Relaxed structures: P-3m1 Ag2F(01-11) on Ibam Ba2ZnSb2(110)

6 cells of Ag2F(01-11) on 2 of Ba2ZnSb2(110), with [2-1-10] along [1-11]; the film is strained by +2.0% and −2.7% in the plane and +0.1% along its normal. The learned potential PET-MAD placed the film on the substrate, for up to three pairs of terminations. DFT then relaxed up to 6 Å on each side of the interface, with the rest of the substrate held and the rest of the film rigid, and the same atoms of each slab alone.

The interface (60 Ag, 32 Ba, 30 F, 32 Sb and 16 Zn atoms), relaxed in r2SCAN+rVV10:
170
Lattice="3.4842 7.9499 0 -10.4526 7.9499 0 0 0 50.4" pbc="T T F"
Ba -0.002 1.152 7.207
Ba -3.487 9.102 7.207
Sb -6.969 9.081 7.768
Sb -0.001 9.081 7.768
Ba -3.485 4.507 8.837
Ba -6.969 12.457 8.837
Sb -0.003 3.837 9.18
Sb -3.487 11.787 9.18
Zn -1.806 1.827 9.835
Zn -8.652 9.776 9.834
Zn -5.291 9.777 9.835
Zn -1.683 9.776 9.834
Sb -3.485 7.713 10.374
Sb -6.97 15.663 10.374
Ba -6.969 7.015 10.74
Ba 0 7.015 10.74
Sb -6.969 10.506 11.841
Sb -0.001 10.506 11.841
Ba 0 2.603 12.561
Ba -3.484 10.553 12.561
Ba -3.484 5.77 13.412
Ba -6.968 13.72 13.412
Sb -6.968 5.804 14.169
Sb 0 5.804 14.169
Ba -6.968 9.227 15.17
Ba 0 9.227 15.17
Sb 0 0.645 15.588
Sb -3.484 8.595 15.588
Zn -5.226 6.529 16.198
Zn -1.742 6.529 16.198
Zn 1.742 6.529 16.198
Zn -5.226 14.479 16.198
Sb -3.484 4.463 16.807
Sb -6.968 12.413 16.807
Ba 0 3.832 17.226
Ba -3.484 11.782 17.226
Sb -6.968 7.254 18.226
Sb 0 7.254 18.226
Ba -3.484 7.289 18.983
Ba -6.968 15.239 18.983
Ba -6.968 10.455 19.835
Ba 0 10.455 19.835
Sb 0 2.54 20.592
Sb -3.484 10.49 20.592
Ba -6.968 5.962 21.592
Ba 0 5.962 21.592
Sb -3.484 5.331 22.011
Sb -6.968 13.28 22.011
Zn -1.742 3.265 22.62
Zn -8.71 11.215 22.62
Zn -5.226 11.215 22.62
Zn -1.742 11.215 22.62
Sb -6.968 9.149 23.23
Sb 0 9.149 23.23
Ba 0 0.567 23.648
Ba -3.484 8.517 23.648
Sb 0 3.99 24.649
Sb -3.484 11.94 24.649
Ba -3.484 4.024 25.406
Ba -6.968 11.974 25.406
Ba -6.968 7.191 26.258
Ba 0 7.191 26.258
Sb -3.489 7.234 27.028
Sb -6.974 15.171 27.069
Ba -0.002 2.746 28.091
Ba -3.507 10.686 28.056
Sb -0.053 9.983 28.241
Sb -6.972 10.042 28.291
Zn -8.728 7.926 29.008
Zn -5.256 7.947 29.012
Zn -1.765 7.878 29.013
Zn 1.735 7.858 29.061
Sb -6.929 5.952 29.722
Sb -0.004 5.912 29.777
Ba -3.466 5.157 30.121
Ba -6.818 13.203 30.536
Sb -0.103 0.886 31.105
Sb -3.591 8.669 31.189
Ba -0.114 9.116 31.529
Ba -7.147 9.054 31.574
F -2.785 3.602 31.85
F -7.41 11.397 32.112
Ag -6.028 5.947 32.407
Ag 0.259 5.267 32.528
F -5.47 13.215 32.708
Ag -3.409 6.748 33.319
F -0.906 7.443 33.335
Ag -1.112 2.618 33.429
Ag -9.779 8.075 33.63
Ag -3.92 11.747 33.588
Ag -4.525 4.159 33.741
F -7.274 7.778 33.653
Ag 1.449 7.578 33.781
Ag -4.954 9.012 33.787
Ag -2.333 9.506 33.827
Ag -9.03 11.037 33.778
F 0.076 9.969 33.862
Ag -7.471 13.352 33.883
F -2.542 6.31 35.502
F -7.707 10.297 35.581
Ag -1.35 4.202 35.84
F -9.001 7.697 35.839
Ag -4.951 5.933 35.852
Ag -0.246 6.858 35.926
Ag -5.367 10.78 35.906
Ag -4.199 13.526 35.886
Ag 0.244 1.929 36.009
F -3.688 3.749 36.01
Ag 1.36 4.631 36.04
Ag -6.595 8.187 35.971
F -1.437 8.971 36.007
Ag 0.984 9.483 35.992
F -6.483 12.894 35.962
Ag -3.756 8.467 36.149
Ag -2.61 11.235 36.051
Ag 2.625 7.172 36.151
Ag -2.915 3.277 38.273
F -4.115 5.473 38.329
Ag -1.754 5.927 38.273
Ag -8.141 7.252 38.273
F -2.954 8.123 38.329
Ag -0.592 8.577 38.273
F -9.341 9.448 38.329
Ag -6.98 9.902 38.273
F -1.792 10.773 38.329
F -8.18 12.098 38.329
Ag -5.819 12.552 38.273
F -7.019 14.748 38.329
Ag -1.251 1.039 38.379
Ag -0.09 3.689 38.379
Ag -6.478 5.014 38.379
Ag 1.072 6.339 38.379
Ag -5.316 7.664 38.379
Ag -4.155 10.314 38.379
F -0.514 0.669 40.642
F 0.647 3.319 40.642
F -5.74 4.644 40.642
Ag -3.353 5.094 40.617
F 1.809 5.969 40.642
F -4.579 7.294 40.642
Ag -2.191 7.744 40.617
Ag -8.579 9.069 40.617
F -3.418 9.944 40.642
Ag -1.03 10.394 40.617
Ag -7.418 11.719 40.617
Ag -6.256 14.369 40.617
Ag -1.694 2.784 40.737
Ag -0.532 5.434 40.737
Ag -6.92 6.759 40.737
Ag 0.629 8.084 40.737
Ag -5.759 9.409 40.737
Ag -4.597 12.059 40.737
Ag -4.906 4.21 42.971
Ag -3.744 6.859 42.971
Ag -10.132 8.184 42.971
Ag -2.583 9.509 42.971
Ag -8.97 10.834 42.971
Ag -7.809 13.484 42.971
Ag -2.082 4.543 43.062
Ag -0.921 7.193 43.062
Ag -7.309 8.518 43.062
Ag 0.24 9.843 43.062
Ag -6.147 11.168 43.062
Ag -4.986 13.818 43.062
F -0.872 2.401 43.181
F 0.289 5.051 43.181
F -6.098 6.375 43.181
F 1.451 7.7 43.181
F -4.937 9.025 43.181
F -3.776 11.675 43.181

The strained slab of P-3m1 Ag2F(01-11) alone (60 Ag and 30 F atoms), relaxed in r2SCAN+rVV10:
90
Lattice="3.4842 7.9499 0 -10.4526 7.9499 0 0 0 23.04" pbc="T T F"
F -2.136 4.607 6.724
F -0.974 7.256 6.725
F -7.365 8.575 6.724
F 0.187 9.907 6.724
F -6.202 11.224 6.723
F -5.043 13.875 6.724
Ag -0.917 2.447 6.799
Ag 0.243 5.096 6.797
Ag -6.145 6.419 6.798
Ag 1.405 7.747 6.798
Ag -4.983 9.069 6.797
Ag -3.821 11.72 6.797
Ag -4.491 4.094 6.89
Ag -3.33 6.745 6.891
Ag -9.719 8.066 6.891
Ag -2.168 9.394 6.89
Ag -8.557 10.717 6.891
Ag -7.396 13.366 6.891
Ag -1.328 4.204 9.119
Ag -0.166 6.853 9.12
Ag -6.554 8.177 9.119
Ag 0.995 9.503 9.12
Ag -5.392 10.827 9.119
Ag -4.232 13.477 9.119
Ag 0.319 1.884 9.231
F -3.682 3.7 9.215
Ag 1.48 4.534 9.23
Ag -4.908 5.859 9.23
F -2.52 6.349 9.216
Ag 2.642 7.184 9.23
F -8.908 7.672 9.216
Ag -3.745 8.509 9.23
F -1.359 9 9.215
F -7.747 10.323 9.216
Ag -2.585 11.159 9.23
F -6.586 12.972 9.215
Ag -2.922 3.283 11.478
F -4.122 5.478 11.534
Ag -1.761 5.933 11.478
Ag -8.148 7.258 11.478
F -2.961 8.128 11.534
Ag -0.599 8.583 11.478
F -9.348 9.453 11.534
Ag -6.987 9.908 11.478
F -1.799 10.778 11.534
F -8.187 12.103 11.534
Ag -5.826 12.558 11.478
F -7.026 14.753 11.534
Ag -1.258 1.044 11.584
Ag -0.097 3.694 11.584
Ag -6.485 5.019 11.584
Ag 1.065 6.344 11.584
Ag -5.323 7.669 11.584
Ag -4.162 10.319 11.584
F -0.521 0.674 13.848
F 0.64 3.324 13.848
F -5.747 4.649 13.848
Ag -3.36 5.099 13.822
F 1.802 5.974 13.848
F -4.586 7.299 13.848
Ag -2.198 7.749 13.822
Ag -8.586 9.074 13.822
F -3.425 9.949 13.848
Ag -1.037 10.399 13.822
Ag -7.425 11.724 13.822
Ag -6.263 14.374 13.822
Ag -1.701 2.789 13.942
Ag -0.539 5.439 13.942
Ag -6.927 6.764 13.942
Ag 0.622 8.089 13.942
Ag -5.766 9.414 13.942
Ag -4.604 12.064 13.942
Ag -4.913 4.215 16.176
Ag -3.751 6.865 16.176
Ag -10.139 8.19 16.176
Ag -2.59 9.515 16.176
Ag -8.977 10.84 16.176
Ag -7.816 13.49 16.176
Ag -2.089 4.548 16.267
Ag -0.928 7.198 16.267
Ag -7.316 8.523 16.267
Ag 0.233 9.848 16.267
Ag -6.154 11.173 16.267
Ag -4.993 13.823 16.267
F -0.879 2.406 16.387
F 0.282 5.056 16.387
F -6.105 6.381 16.387
F 1.444 7.706 16.387
F -4.944 9.031 16.387
F -3.782 11.681 16.387
